Relaxed structures from a DFT study of Zr on Ni's site in Ni (Fm-3m)

They can include metastable forms and reference structures, such as a clean host or a free molecule. Learned potentials proposed many of the starting structures, and made any amorphous part.

A periodic cell (Ni107Zr, net moment 70.4 μB), relaxed in RPBE:
108
Lattice="0 -10.6589 0 -10.6589 0 0 0 0 -10.6589" pbc="T T T"
Ni -7.12 -8.883 -8.888
Ni -3.547 -8.883 -8.888
Zr -0.004 -8.883 -8.888
Ni -5.333 -7.106 -8.888
Ni -8.829 -7.048 -8.888
Ni -1.838 -7.048 -8.888
Ni -7.078 -5.298 -8.888
Ni -3.589 -5.298 -8.888
Ni -0.004 -5.339 -8.888
Ni -8.886 -3.553 -8.888
Ni -5.333 -3.553 -8.888
Ni -1.781 -3.553 -8.888
Ni -7.078 -1.809 -8.888
Ni -3.589 -1.809 -8.888
Ni -0.004 -1.767 -8.888
Ni -8.828 -0.058 -8.888
Ni -1.839 -0.058 -8.888
Ni -5.333 -0.001 -8.888
Ni -8.828 -8.883 -7.054
Ni -5.333 -8.883 -7.111
Ni -1.839 -8.883 -7.054
Ni -7.097 -7.098 -7.103
Ni -3.57 -7.097 -7.103
Ni -0.004 -7.048 -7.054
Ni -8.878 -5.317 -7.103
Ni -5.333 -5.327 -7.104
Ni -1.789 -5.317 -7.103
Ni -7.107 -3.553 -7.104
Ni -3.56 -3.553 -7.104
Ni -0.004 -3.553 -7.111
Ni -8.878 -1.789 -7.103
Ni -5.333 -1.78 -7.104
Ni -1.789 -1.79 -7.103
Ni -0.004 -0.058 -7.053
Ni -7.097 -0.009 -7.103
Ni -3.57 -0.009 -7.103
Ni -7.078 -8.883 -5.303
Ni -3.589 -8.883 -5.303
Ni -0.004 -8.883 -5.345
Ni -8.878 -7.098 -5.323
Ni -5.333 -7.098 -5.332
Ni -1.789 -7.098 -5.322
Ni -7.106 -5.326 -5.332
Ni -3.56 -5.326 -5.332
Ni -0.004 -5.298 -5.303
Ni -8.878 -3.553 -5.332
Ni -5.333 -3.553 -5.331
Ni -1.789 -3.553 -5.332
Ni -7.106 -1.78 -5.332
Ni -3.561 -1.78 -5.332
Ni -0.004 -1.809 -5.303
Ni -8.878 -0.009 -5.322
Ni -5.333 -0.008 -5.332
Ni -1.789 -0.009 -5.322
Ni -8.886 -8.883 -3.559
Ni -5.333 -8.883 -3.559
Ni -1.781 -8.883 -3.559
Ni -7.107 -7.098 -3.559
Ni -3.56 -7.098 -3.559
Ni -0.004 -7.106 -3.559
Ni -8.878 -5.327 -3.559
Ni -5.333 -5.326 -3.559
Ni -1.789 -5.327 -3.559
Ni -7.106 -3.553 -3.559
Ni -3.561 -3.553 -3.559
Ni -0.004 -3.553 -3.559
Ni -8.878 -1.78 -3.559
Ni -5.334 -1.781 -3.559
Ni -1.789 -1.78 -3.559
Ni -7.107 -0.008 -3.559
Ni -3.56 -0.008 -3.559
Ni -0.004 -0.001 -3.559
Ni -7.078 -8.883 -1.814
Ni -3.589 -8.883 -1.814
Ni -0.004 -8.883 -1.773
Ni -8.878 -7.097 -1.795
Ni -5.333 -7.098 -1.785
Ni -1.789 -7.098 -1.795
Ni -7.106 -5.326 -1.786
Ni -3.561 -5.326 -1.786
Ni -0.004 -5.298 -1.814
Ni -8.878 -3.553 -1.785
Ni -5.333 -3.553 -1.786
Ni -1.789 -3.553 -1.785
Ni -7.106 -1.78 -1.786
Ni -3.561 -1.78 -1.786
Ni -0.004 -1.809 -1.814
Ni -8.878 -0.009 -1.795
Ni -5.333 -0.008 -1.785
Ni -1.789 -0.009 -1.795
Ni -8.828 -8.883 -0.064
Ni -1.838 -8.883 -0.064
Ni -0.004 -7.048 -0.064
Ni -0.004 -0.058 -0.064
Ni -5.333 -8.883 -0.006
Ni -7.097 -7.098 -0.014
Ni -3.57 -7.098 -0.014
Ni -8.878 -5.317 -0.014
Ni -5.333 -5.327 -0.014
Ni -1.789 -5.317 -0.014
Ni -7.107 -3.553 -0.014
Ni -3.56 -3.553 -0.014
Ni -0.004 -3.553 -0.006
Ni -8.878 -1.79 -0.014
Ni -5.333 -1.78 -0.014
Ni -1.789 -1.79 -0.014
Ni -7.097 -0.009 -0.014
Ni -3.57 -0.009 -0.014

A periodic cell (Ni107Zr, net moment 66.9 μB), relaxed in RPBE:
108
Lattice="0 -10.6589 0 -10.6589 0 0 0 0 -10.6589" pbc="T T T"
Ni -7.116 -8.882 -8.882
Ni -3.543 -8.882 -8.882
Zr 0 -8.882 -8.882
Ni -5.329 -7.105 -8.882
Ni -8.824 -7.048 -8.882
Ni -1.835 -7.048 -8.882
Ni -7.074 -5.298 -8.882
Ni -3.585 -5.298 -8.882
Ni 0 -5.339 -8.882
Ni -8.882 -3.553 -8.882
Ni -5.329 -3.553 -8.882
Ni -1.777 -3.553 -8.882
Ni -7.074 -1.808 -8.882
Ni -3.585 -1.808 -8.882
Ni 0 -1.767 -8.882
Ni -8.824 -0.058 -8.882
Ni -1.835 -0.058 -8.882
Ni -5.329 -0.001 -8.882
Ni -5.329 -8.882 -7.105
Ni -7.093 -7.097 -7.097
Ni -3.566 -7.097 -7.097
Ni -8.874 -5.317 -7.097
Ni -5.329 -5.327 -7.098
Ni -1.785 -5.317 -7.097
Ni -7.103 -3.553 -7.098
Ni -3.556 -3.553 -7.098
Ni 0 -3.553 -7.105
Ni -8.874 -1.789 -7.097
Ni -5.329 -1.779 -7.098
Ni -1.785 -1.789 -7.097
Ni -7.093 -0.009 -7.097
Ni -3.566 -0.009 -7.097
Ni -8.824 -8.882 -7.048
Ni -1.835 -8.882 -7.048
Ni 0 -7.048 -7.048
Ni 0 -0.058 -7.048
Ni -7.074 -8.882 -5.298
Ni -3.585 -8.882 -5.298
Ni 0 -8.882 -5.339
Ni -8.874 -7.097 -5.317
Ni -5.329 -7.098 -5.327
Ni -1.785 -7.097 -5.317
Ni -7.102 -5.326 -5.326
Ni -3.557 -5.326 -5.326
Ni 0 -5.298 -5.298
Ni -8.874 -3.553 -5.327
Ni -5.329 -3.553 -5.326
Ni -1.785 -3.553 -5.327
Ni -7.102 -1.78 -5.326
Ni -3.557 -1.78 -5.326
Ni 0 -1.808 -5.298
Ni -8.874 -0.009 -5.317
Ni -5.329 -0.008 -5.327
Ni -1.785 -0.009 -5.317
Ni -8.882 -8.882 -3.553
Ni -5.329 -8.882 -3.553
Ni -1.777 -8.882 -3.553
Ni -7.103 -7.098 -3.553
Ni -3.556 -7.098 -3.553
Ni 0 -7.105 -3.553
Ni -8.874 -5.327 -3.553
Ni -5.329 -5.326 -3.553
Ni -1.785 -5.327 -3.553
Ni -7.102 -3.553 -3.553
Ni -3.557 -3.553 -3.553
Ni 0 -3.553 -3.553
Ni -8.874 -1.779 -3.553
Ni -5.329 -1.78 -3.553
Ni -1.785 -1.779 -3.553
Ni -7.103 -0.008 -3.553
Ni -3.556 -0.008 -3.553
Ni 0 -0.001 -3.553
Ni -7.074 -8.882 -1.808
Ni -3.585 -8.882 -1.808
Ni 0 -8.882 -1.767
Ni -8.874 -7.097 -1.789
Ni -5.329 -7.098 -1.779
Ni -1.785 -7.097 -1.789
Ni -7.102 -5.326 -1.78
Ni -3.557 -5.326 -1.78
Ni 0 -5.298 -1.808
Ni -8.874 -3.553 -1.779
Ni -5.329 -3.553 -1.78
Ni -1.785 -3.553 -1.779
Ni -7.102 -1.78 -1.78
Ni -3.557 -1.78 -1.78
Ni 0 -1.808 -1.808
Ni -8.874 -0.009 -1.789
Ni -5.329 -0.008 -1.779
Ni -1.785 -0.009 -1.789
Ni -8.824 -8.882 -0.058
Ni -1.835 -8.882 -0.058
Ni 0 -7.048 -0.058
Ni 0 -0.058 -0.058
Ni -5.329 -8.882 -0.001
Ni -7.093 -7.097 -0.009
Ni -3.566 -7.097 -0.009
Ni -8.874 -5.317 -0.009
Ni -5.329 -5.327 -0.008
Ni -1.785 -5.317 -0.009
Ni -7.103 -3.553 -0.008
Ni -3.556 -3.553 -0.008
Ni 0 -3.553 -0.001
Ni -8.874 -1.789 -0.009
Ni -5.329 -1.779 -0.008
Ni -1.785 -1.789 -0.009
Ni -7.093 -0.009 -0.009
Ni -3.566 -0.009 -0.009

A periodic cell (Ni107Zr, net moment 63.1 μB), relaxed in PBEsol:
108
Lattice="0 -10.388 0 -10.388 0 0 0 0 -10.388" pbc="T T T"
Ni -6.933 -8.657 -8.657
Ni -3.455 -8.657 -8.657
Zr 0 -8.657 -8.657
Ni -8.599 -6.868 -8.657
Ni -5.194 -6.924 -8.657
Ni -1.789 -6.868 -8.657
Ni -6.896 -5.164 -8.657
Ni -3.492 -5.164 -8.657
Ni 0 -5.202 -8.657
Ni -8.656 -3.463 -8.657
Ni -5.194 -3.463 -8.657
Ni -1.732 -3.463 -8.657
Ni -6.896 -1.761 -8.657
Ni -3.492 -1.761 -8.657
Ni 0 -1.723 -8.657
Ni -8.599 -0.057 -8.657
Ni -1.789 -0.057 -8.657
Ni -5.194 -0.001 -8.657
Ni -8.599 -8.657 -6.868
Ni -5.194 -8.657 -6.924
Ni -1.789 -8.657 -6.868
Ni -6.912 -6.916 -6.916
Ni -3.476 -6.916 -6.916
Ni 0 -6.868 -6.868
Ni -8.648 -5.181 -6.916
Ni -5.194 -5.19 -6.917
Ni -1.74 -5.181 -6.916
Ni -6.922 -3.463 -6.917
Ni -3.466 -3.463 -6.917
Ni 0 -3.463 -6.924
Ni -8.648 -1.745 -6.916
Ni -5.194 -1.735 -6.917
Ni -1.74 -1.745 -6.916
Ni 0 -0.057 -6.868
Ni -6.912 -0.009 -6.916
Ni -3.476 -0.009 -6.916
Ni -6.896 -8.657 -5.164
Ni -3.492 -8.657 -5.164
Ni 0 -8.657 -5.202
Ni -8.648 -6.916 -5.181
Ni -5.194 -6.917 -5.19
Ni -1.74 -6.916 -5.181
Ni -6.921 -5.19 -5.19
Ni -3.467 -5.19 -5.19
Ni 0 -5.164 -5.164
Ni -8.649 -3.463 -5.19
Ni -5.194 -3.463 -5.19
Ni -1.739 -3.463 -5.19
Ni 0 -1.761 -5.164
Ni -6.921 -1.735 -5.19
Ni -3.467 -1.735 -5.19
Ni -8.648 -0.009 -5.181
Ni -5.194 -0.008 -5.19
Ni -1.74 -0.009 -5.181
Ni -8.656 -8.657 -3.463
Ni -5.194 -8.657 -3.463
Ni -1.732 -8.657 -3.463
Ni -6.922 -6.917 -3.463
Ni -3.466 -6.917 -3.463
Ni 0 -6.924 -3.463
Ni -8.649 -5.19 -3.463
Ni -5.194 -5.19 -3.463
Ni -1.739 -5.19 -3.463
Ni -6.922 -3.463 -3.463
Ni -3.466 -3.463 -3.463
Ni 0 -3.463 -3.463
Ni -8.649 -1.735 -3.463
Ni -5.194 -1.735 -3.463
Ni -1.739 -1.735 -3.463
Ni -6.922 -0.008 -3.463
Ni -3.466 -0.008 -3.463
Ni 0 -0.001 -3.463
Ni -6.896 -8.657 -1.761
Ni -3.492 -8.657 -1.761
Ni 0 -5.164 -1.761
Ni 0 -1.761 -1.761
Ni 0 -8.657 -1.723
Ni -8.648 -6.916 -1.745
Ni -5.194 -6.917 -1.735
Ni -1.74 -6.916 -1.745
Ni -6.921 -5.19 -1.735
Ni -3.467 -5.19 -1.735
Ni -8.649 -3.463 -1.735
Ni -5.194 -3.463 -1.735
Ni -1.739 -3.463 -1.735
Ni -6.921 -1.735 -1.735
Ni -3.467 -1.735 -1.735
Ni -8.648 -0.009 -1.745
Ni -5.194 -0.008 -1.735
Ni -1.74 -0.009 -1.745
Ni -8.599 -8.657 -0.057
Ni -1.789 -8.657 -0.057
Ni 0 -6.868 -0.057
Ni 0 -0.057 -0.057
Ni -5.194 -8.657 -0.001
Ni -6.912 -6.916 -0.009
Ni -3.476 -6.916 -0.009
Ni -8.648 -5.181 -0.009
Ni -5.194 -5.19 -0.008
Ni -1.74 -5.181 -0.009
Ni -6.922 -3.463 -0.008
Ni -3.466 -3.463 -0.008
Ni 0 -3.463 -0.001
Ni -8.648 -1.745 -0.009
Ni -5.194 -1.735 -0.008
Ni -1.74 -1.745 -0.009
Ni -6.912 -0.009 -0.009
Ni -3.476 -0.009 -0.009
